Relaxed point defects in As17S23H17 (P1)

Each is one defect in a periodic cell, named by the atoms that it adds and removes. Nearby atoms may have rearranged, and its site needn't be the most stable one. Unless it was free, the lattice is the bulk crystal's, which may come from another functional.

One As vacancy (As33H34S46, net moment 1 μB), relaxed in r2SCAN+rVV10:
113
Lattice="-3.624 -9.0862 -8.1466 -4.3059 19.554 8.1945 12.377 20.704 0.0347" pbc="T T T"
As 7.273 11.527 -7.365
As 1.095 1.547 -7.207
H -1.861 -4.234 -6.433
S -0.652 0.505 -6.26
H 3.903 6.444 -6.318
S 5.435 10.756 -6.331
S -1.545 -3.167 -5.675
S 7.712 14.788 -5.653
S 1.077 4.737 -5.333
S 4.29 7.266 -5.313
As 4.962 12.441 -4.918
As -1.354 2.037 -4.77
H 4.441 6.237 -4.45
As 7.382 13.087 -4.215
As 0.944 2.935 -3.996
As 0.793 8.784 -3.955
As 6.817 19.045 -4.032
As -3.194 -0.887 -3.356
H 9.94 15.771 -3.251
H -3.293 5.439 -3.219
As 3.107 9.625 -3.171
H 3.189 15.694 -3.189
H 3.04 5.445 -2.673
S -0.503 10.098 -2.669
S 6.64 17.236 -2.714
S 5.578 20.346 -2.679
S 0.256 -0.16 -2.638
S 0.584 6.999 -2.607
S 6.479 10.272 -2.569
S -2.882 4.346 -2.547
S 3.528 14.642 -2.422
S 2.368 18.163 -1.922
S -3.713 8.035 -1.76
S 9.643 18.256 -1.781
S 8.59 21.378 -1.82
S 2.454 11.178 -1.685
H -2.26 5.09 -1.603
S 3.534 8.086 -1.594
H 6.31 14.377 -1.636
H -0.547 15.131 -1.483
H 4.063 15.431 -1.463
H 5.362 25.23 -1.462
H 1.209 14.331 -1.204
H 7.219 24.709 -1.175
H 8.343 13.743 -1.088
As -5.715 7.792 -0.793
As 7.639 17.942 -0.839
As 0.455 18.13 -0.777
As 6.826 20.413 -0.815
As -0.049 20.671 -0.765
H 1.188 3.985 -0.721
As 1.508 7.752 -0.711
As 0.664 10.205 -0.749
As -6.4 10.298 -0.742
S -0.019 14.227 -0.633
H 0.506 4.153 -0.465
S 6.039 24.525 -0.533
As 7.092 14.178 -0.353
H 6.604 12.751 -0.18
S -1.503 6.536 0.457
S 4.594 17.044 0.502
As 3.033 23.107 0.492
S -2.398 16.909 0.704
As 10.302 23.138 0.65
As -2.362 10.422 0.779
As -3.042 12.93 0.786
As 3.72 20.746 0.79
S 3.491 26.983 0.753
As 3.783 13.056 0.923
H -2.707 6.435 1.075
H 3.407 17 1.156
H -3.62 16.829 1.286
H -0.895 5.824 1.425
H 2.289 27.089 1.362
H 0.769 15.609 1.544
H 5.226 16.409 1.507
H 3.841 25.933 1.53
H 6.861 26.012 1.51
H -1.845 16.11 1.638
S 8.275 23.021 1.587
S -5.071 12.701 1.701
S -4.168 9.533 1.784
S 1.777 12.653 1.813
S 1.993 19.981 1.989
S 1.38 23.294 1.96
S 7.562 26.604 2.505
S 1.264 16.348 2.563
S 5.153 20.93 2.554
S -1.139 10.429 2.662
S -2.036 13.584 2.679
S 4.2 31.169 2.702
S -2.024 21.24 2.886
H 8.12 25.428 2.858
H 1.858 15.27 3.113
S 4.612 24.115 3.195
As 7.668 31.834 3.297
H -5.285 15.596 3.454
As 1.658 21.661 3.451
As -2.314 11.797 4.005
As 4.11 22.107 4.143
As -2.893 18.055 4.171
H 4.107 24.857 4.214
As 3.104 28.35 4.202
As 5.6 28.826 4.684
As -0.483 18.719 4.863
S 6.234 34.229 5.447
S -3.138 16.247 5.478
S 2.788 26.632 5.621
S -0.419 23.973 5.749
S 5.338 30.479 6.19
S -0.997 20.292 6.374
H 6.453 34.841 6.634
H 0.27 24.685 6.667
